Relaxed structures: F-43m BeSe(111)A on R-3m YOF(0001)

4 cells of BeSe(111)A on 4 of YOF(0001), with [10-1] along [1-210]; the film is strained by +3.9% and +3.9% in the plane and −1.3% along its normal. The learned potential PET-MAD placed the film on the substrate, for up to three pairs of terminations. DFT then relaxed up to 6 Å on each side of the interface, with the rest of the substrate held and the rest of the film rigid, and the same atoms of each slab alone.

The interface (32 Be, 24 F, 24 O, 32 Se and 24 Y atoms), relaxed in r2SCAN+rVV10:
136
Lattice="7.5721 0 0 -3.786 6.5576 0 0 0 56" pbc="T T F"
F 1.896 1.097 7.429
F 5.682 1.097 7.429
F 0.003 4.375 7.429
F 3.789 4.375 7.429
Y 0 2.186 8.491
Y 3.786 2.186 8.491
Y -1.893 5.464 8.491
Y 1.893 5.464 8.491
O 0.001 0 9.062
O 3.788 0 9.062
O -1.891 3.279 9.062
O 1.895 3.279 9.062
O 0 2.186 10.747
O 3.787 2.186 10.747
O -1.893 5.465 10.747
O 1.894 5.465 10.747
Y -0.001 0.001 11.31
Y 3.785 0.001 11.31
Y -1.894 3.279 11.31
Y 1.892 3.279 11.31
F 1.893 1.093 12.369
F 5.679 1.093 12.369
F 0 4.372 12.369
F 3.786 4.372 12.369
F 0 0 13.725
F 3.786 0 13.725
F -1.893 3.279 13.725
F 1.893 3.279 13.725
Y 1.893 1.093 14.772
Y 5.679 1.093 14.772
Y 0 4.372 14.772
Y 3.786 4.372 14.772
O 0 2.186 15.327
O 3.786 2.186 15.327
O -1.893 5.465 15.327
O 1.893 5.465 15.327
O 1.893 1.093 17.044
O 5.679 1.093 17.044
O 0 4.372 17.044
O 3.786 4.372 17.044
Y 0 2.186 17.6
Y 3.786 2.186 17.6
Y -1.893 5.465 17.6
Y 1.893 5.465 17.6
F 0 0 18.646
F 3.786 0 18.646
F -1.893 3.279 18.646
F 1.893 3.279 18.646
F 0.014 2.194 20.013
F 3.772 2.194 20.012
F 1.893 5.449 20.013
F -1.893 5.465 20.001
Y 3.788 0.001 21.046
Y 7.57 0.001 21.046
Y 5.679 3.277 21.046
Y 1.893 3.279 21.089
O 1.893 1.08 21.628
O 5.679 1.093 21.573
O -0.011 4.378 21.628
O 3.797 4.378 21.628
O 3.832 0.027 23.308
O 7.526 0.027 23.308
O 5.679 3.226 23.308
O 1.893 3.279 23.351
Y 5.679 1.093 23.843
Y 1.893 1.051 23.891
Y -0.037 4.393 23.891
Y 3.822 4.393 23.891
F -1.893 5.465 24.623
F -0.001 2.185 24.959
F 3.787 2.185 24.959
F 1.893 5.466 24.959
Be 0.097 2.242 26.593
Be 3.689 2.242 26.593
Be 1.893 5.353 26.593
Se 1.893 1.064 27.06
Se 5.679 1.093 27.107
Se -0.025 4.386 27.06
Se 3.811 4.386 27.06
Be 1.893 1.099 29.293
Be 0.005 4.368 29.293
Be 3.781 4.368 29.293
Be 5.679 1.093 29.367
Se -1.893 3.283 30.004
Se 1.893 3.279 30.013
Se -3.783 6.555 30.004
Se -0.004 6.555 30.004
Be 0 0 32.238
Be 3.786 0 32.238
Be -1.893 3.278 32.238
Be 1.893 3.278 32.238
Se 0 2.186 32.945
Se 3.786 2.186 32.945
Se -1.893 5.465 32.945
Se 1.893 5.465 32.945
Be 0 2.185 35.176
Be 3.786 2.185 35.176
Be -1.893 5.464 35.176
Be 1.893 5.464 35.176
Se 1.893 1.093 35.884
Se 5.679 1.093 35.884
Se 0 4.372 35.884
Se 3.786 4.372 35.884
Be 1.893 1.093 38.114
Be 5.679 1.093 38.114
Be 0 4.371 38.114
Be 3.786 4.371 38.114
Se 0 0 38.822
Se 3.786 0 38.822
Se -1.893 3.279 38.822
Se 1.893 3.279 38.822
Be 0 0 41.053
Be 3.786 0 41.053
Be -1.893 3.278 41.053
Be 1.893 3.278 41.053
Se 0 2.186 41.76
Se 3.786 2.186 41.76
Se -1.893 5.465 41.76
Se 1.893 5.465 41.76
Be 3.781 2.133 43.983
Be -0.004 2.187 44.021
Be -1.854 5.489 43.982
Be 1.845 5.492 43.982
Se 3.781 4.37 44.455
Se 1.887 1.092 44.759
Se 5.675 1.094 44.761
Se -0.005 4.375 44.762
Be 3.779 4.371 46.523
Be 2.017 1.02 47.049
Be 5.543 1.011 47.049
Be -0.012 4.521 47.049
Se 2.006 3.348 47.706
Se 5.55 3.343 47.705
Se 3.777 6.417 47.709
Se -0.009 6.556 47.867
Be 3.781 4.37 48.545

The strained slab of F-43m BeSe(111)A alone (32 Be and 32 Se atoms), relaxed in r2SCAN+rVV10:
64
Lattice="7.5721 0 0 -3.786 6.5576 0 0 0 34.56" pbc="T T F"
Se 1.894 1.044 6.54
Be 0.126 2.255 6.483
Be 3.662 2.255 6.483
Se -0.039 4.392 6.54
Se 3.827 4.392 6.54
Be 1.894 5.318 6.483
Se 5.68 1.09 6.564
Be 1.896 1.089 8.785
Be 0.003 4.367 8.785
Be 3.789 4.368 8.785
Be 5.682 1.089 8.858
Se -1.89 3.277 9.518
Se 1.896 3.274 9.539
Se -3.781 6.552 9.519
Se 0.001 6.552 9.519
Be -1.889 3.274 11.752
Be 1.897 3.274 11.752
Be -3.782 6.553 11.752
Be 0.004 6.553 11.752
Se 0.004 2.181 12.46
Se 3.79 2.181 12.46
Se -1.889 5.46 12.46
Se 1.897 5.46 12.46
Be 0.004 2.181 14.69
Be 3.79 2.181 14.69
Be -1.889 5.46 14.69
Be 1.897 5.46 14.69
Se 1.897 1.088 15.398
Se 5.683 1.088 15.398
Se 0.004 4.367 15.398
Se 3.79 4.367 15.398
Be 1.897 1.088 17.629
Be 5.683 1.088 17.629
Be 0.004 4.367 17.629
Be 3.79 4.367 17.629
Se -1.889 3.274 18.336
Se 1.897 3.274 18.336
Se -3.782 6.553 18.336
Se 0.004 6.553 18.336
Be -1.889 3.274 20.567
Be 1.897 3.274 20.567
Be -3.782 6.553 20.567
Be 0.004 6.553 20.567
Se 0.004 2.181 21.275
Se 3.79 2.181 21.275
Se -1.889 5.46 21.275
Se 1.897 5.46 21.275
Be 3.785 2.128 23.497
Be 0 2.183 23.536
Be -1.85 5.485 23.496
Be 1.85 5.487 23.496
Se 3.785 4.366 23.97
Se 1.891 1.087 24.273
Se 5.679 1.089 24.276
Se -0.001 4.37 24.276
Be 3.783 4.367 26.037
Be 2.021 1.015 26.564
Be 5.547 1.006 26.563
Be -0.008 4.516 26.564
Se 2.01 3.343 27.221
Se 5.554 3.339 27.219
Se 3.781 6.412 27.223
Se -0.005 6.551 27.381
Be 3.785 4.366 28.059

The interface (32 Be, 24 F, 24 O, 32 Se and 24 Y atoms), relaxed in r2SCAN+rVV10:
136
Lattice="7.5721 0 0 -3.786 6.5576 0 0 0 56" pbc="T T F"
F 1.896 1.097 6.66
F 5.682 1.097 6.66
F 0.003 4.375 6.66
F 3.789 4.375 6.66
Y 0 2.186 7.722
Y 3.786 2.186 7.722
Y -1.893 5.464 7.722
Y 1.893 5.464 7.722
O 0.001 0 8.293
O 3.788 0 8.293
O -1.891 3.279 8.293
O 1.895 3.279 8.293
O 0 2.186 9.978
O 3.787 2.186 9.978
O -1.893 5.465 9.978
O 1.894 5.465 9.978
Y -0.001 0.001 10.541
Y 3.785 0.001 10.541
Y -1.894 3.279 10.541
Y 1.892 3.279 10.541
F 1.893 1.093 11.6
F 5.679 1.093 11.6
F 0 4.372 11.6
F 3.786 4.372 11.6
F 0 0 12.956
F 3.786 0 12.956
F -1.893 3.279 12.956
F 1.893 3.279 12.956
Y 1.893 1.093 14.003
Y 5.679 1.093 14.003
Y 0 4.372 14.003
Y 3.786 4.372 14.003
O 0 2.186 14.558
O 3.786 2.186 14.558
O -1.893 5.465 14.558
O 1.893 5.465 14.558
O 1.893 1.093 16.275
O 5.679 1.093 16.275
O 0 4.372 16.275
O 3.786 4.372 16.275
Y 0 2.186 16.831
Y 3.786 2.186 16.831
Y -1.893 5.465 16.831
Y 1.893 5.465 16.831
F 0 0 17.877
F 3.786 0 17.877
F -1.893 3.279 17.877
F 1.893 3.279 17.877
F -0.003 2.186 19.239
F 3.789 2.186 19.233
F -1.894 5.466 19.244
F 1.893 5.468 19.239
Y -1.891 3.286 20.288
Y 1.888 3.283 20.294
Y -3.781 6.557 20.276
Y -0.005 6.555 20.289
O 1.901 1.108 20.845
O 5.673 1.098 20.843
O 3.778 4.36 20.845
O 0.004 4.371 20.856
O -1.889 3.31 22.54
O -3.755 6.545 22.486
O -0.025 6.543 22.542
O 1.882 3.285 22.572
Y 1.883 1.09 23.099
Y 5.679 1.095 23.069
Y -0.007 4.379 23.137
Y 3.786 4.384 23.096
F -0.072 2.064 24.12
F 1.969 5.586 24.101
F 3.827 2.166 24.183
F -1.933 5.486 24.234
Se 1.05 3.794 26.198
Be 0.488 2.473 27.708
Be 2.083 4.71 27.862
Be -1.732 5.049 28.363
Be 4.099 1.677 28.526
Se 3.954 6.061 28.487
Se -1.587 2.843 28.654
Se 0.248 6.068 28.722
Se 2.283 2.736 28.959
Be 4.017 6.047 30.79
Be -1.594 2.78 30.964
Be 0.264 6.077 30.977
Be 2.199 2.744 31.116
Se 5.959 0.591 31.632
Se 2.136 0.548 31.679
Se 0.284 3.874 31.673
Se 4.09 3.884 31.673
Be 2.172 0.582 33.897
Be 5.958 0.582 33.897
Be 0.279 3.861 33.897
Be 4.065 3.861 33.897
Se 0.279 1.676 34.604
Se 4.065 1.676 34.604
Se -1.614 4.954 34.604
Se 2.172 4.954 34.604
Be 0.279 1.675 36.835
Be 4.065 1.675 36.835
Be -1.614 4.954 36.835
Be 2.172 4.954 36.835
Se 2.172 2.769 37.542
Se 5.958 2.769 37.542
Se 0.279 6.047 37.542
Se 4.065 6.047 37.542
Be 2.172 2.768 39.773
Be 5.958 2.768 39.773
Be 0.279 6.047 39.773
Be 4.065 6.047 39.773
Se 2.172 0.583 40.481
Se 5.958 0.583 40.481
Se 0.279 3.861 40.481
Se 4.065 3.861 40.481
Be 2.172 0.582 42.712
Be 5.958 0.582 42.712
Be 0.279 3.861 42.712
Be 4.065 3.861 42.712
Se 0.279 1.676 43.419
Se 4.065 1.676 43.419
Se -1.614 4.954 43.419
Se 2.172 4.954 43.419
Be 2.17 4.958 45.638
Be 0.256 1.692 45.651
Be 4.083 1.692 45.651
Be -1.616 4.935 45.651
Se 5.956 2.773 46.33
Se 2.169 2.751 46.36
Se -3.491 6.063 46.358
Se 0.259 6.062 46.36
Be 2.169 3.283 48.501
Be 0.717 5.798 48.502
Be 3.616 5.796 48.501
Be 5.953 2.774 48.56
Se 5.954 0.594 49.376
Se 0.271 3.864 49.376
Se 4.065 3.865 49.38

The strained slab of F-43m BeSe(111)A alone (32 Be and 32 Se atoms), relaxed in r2SCAN+rVV10:
64
Lattice="7.5721 0 0 -3.786 6.5576 0 0 0 38.4" pbc="T T F"
Se 1.113 4.033 7.545
Be 0.521 2.775 9.06
Be 2.133 4.76 9.313
Be -1.746 5.096 9.897
Be 4.105 1.72 9.991
Se 3.938 6.073 9.99
Se -1.564 2.891 10.097
Se 0.243 6.116 10.216
Se 2.264 2.762 10.386
Be 4.004 6.053 12.264
Be -1.584 2.801 12.423
Be 0.256 6.114 12.454
Be 2.178 2.764 12.557
Se 2.122 0.573 13.145
Se 5.956 0.616 13.102
Se 0.279 3.901 13.136
Se 4.081 3.888 13.131
Be 2.164 0.601 15.357
Be 5.95 0.601 15.357
Be 0.271 3.88 15.357
Be 4.057 3.88 15.357
Se 0.271 1.695 16.065
Se 4.058 1.695 16.065
Se -1.622 4.974 16.065
Se 2.164 4.974 16.065
Be 0.271 1.694 18.296
Be 4.057 1.694 18.296
Be -1.622 4.973 18.296
Be 2.164 4.973 18.296
Se 2.164 2.788 19.003
Se 5.95 2.788 19.003
Se 0.271 6.067 19.003
Se 4.058 6.067 19.003
Be 2.164 2.787 21.234
Be 5.95 2.787 21.234
Be 0.271 6.066 21.234
Be 4.057 6.066 21.234
Se 2.164 0.602 21.942
Se 5.95 0.602 21.942
Se 0.271 3.881 21.942
Se 4.058 3.881 21.942
Be 2.164 0.601 24.172
Be 5.95 0.601 24.172
Be 0.271 3.88 24.172
Be 4.057 3.88 24.172
Se 0.271 1.695 24.88
Se 4.058 1.695 24.88
Se -1.622 4.974 24.88
Se 2.164 4.974 24.88
Be 0.248 1.711 27.111
Be 4.075 1.711 27.112
Be -1.624 4.955 27.112
Be 2.162 4.977 27.099
Se 2.162 2.771 27.821
Se 5.949 2.793 27.791
Se -3.499 6.082 27.819
Se 0.251 6.082 27.821
Be 5.945 2.794 30.02
Be 2.161 3.302 29.962
Be 0.709 5.817 29.963
Be 3.609 5.816 29.962
Se 5.946 0.614 30.837
Se 0.264 3.884 30.837
Se 4.058 3.884 30.841
